Relaxed point defects in Sc2Os (Fd-3m)

Each is one defect in a periodic cell, named by the atoms that it adds and removes. Nearby atoms may have rearranged, and its site needn't be the most stable one. Unless it was free, the lattice is the bulk crystal's, which may come from another functional.

One interstitial He atom (HeOs16Sc32, net moment 1.9 μB), relaxed in r2SCAN with the lattice free:
49
Lattice="-6.1407 0 6.1407 6.1403 0.0002 6.1403 0.0002 12.2889 0.0002" pbc="T T T"
Sc -0.831 1.557 1.516
Sc -1.529 4.621 2.199
Os 0.465 6.607 2.589
Sc 0.029 9.173 3.027
Os -2.565 9.745 3.548
Os -0.493 11.787 3.548
Sc 1.538 1.558 3.885
Sc -1.529 2.242 4.584
Sc -3.914 4.621 4.584
Sc 0.854 4.622 4.584
Sc -1.529 7.002 4.584
Sc 2.122 10.767 4.584
Sc -4.597 1.557 5.282
Sc 1.538 7.686 5.283
Os 3.574 5.677 5.62
Os -0.493 9.745 5.62
Os -2.565 11.787 5.62
Sc 0.028 0.071 6.141
Sc 3.046 3.093 6.148
Sc -6.104 6.15 6.15
Sc -3.087 9.173 6.142
Os 2.614 0.489 6.581
Os 0.466 2.637 6.579
Os -3.525 6.607 6.579
Os -5.674 8.756 6.58
Sc -1.53 4.622 6.968
Sc 4.612 10.765 7.073
Sc -2.229 1.558 7.651
Sc -4.6 3.893 7.654
Sc 1.54 5.35 7.654
Sc -0.831 7.686 7.651
Sc 3.912 7.685 7.657
Sc 1.541 10.093 7.654
Sc -4.599 11.441 7.655
Sc -1.529 10.767 8.235
Os 0.468 0.489 8.727
Os 2.615 2.636 8.729
Os -3.526 8.755 8.728
Sc 3.054 0.071 9.168
Sc 0.035 3.093 9.159
Sc -3.095 6.15 9.159
Os -2.566 3.567 9.688
Os -0.493 5.677 9.688
Sc 1.544 7.685 10.026
Sc -1.53 0.974 10.724
Sc -1.529 8.269 10.725
He -1.537 10.775 10.717
Sc 0.959 10.765 10.725
Os -0.494 3.567 11.76
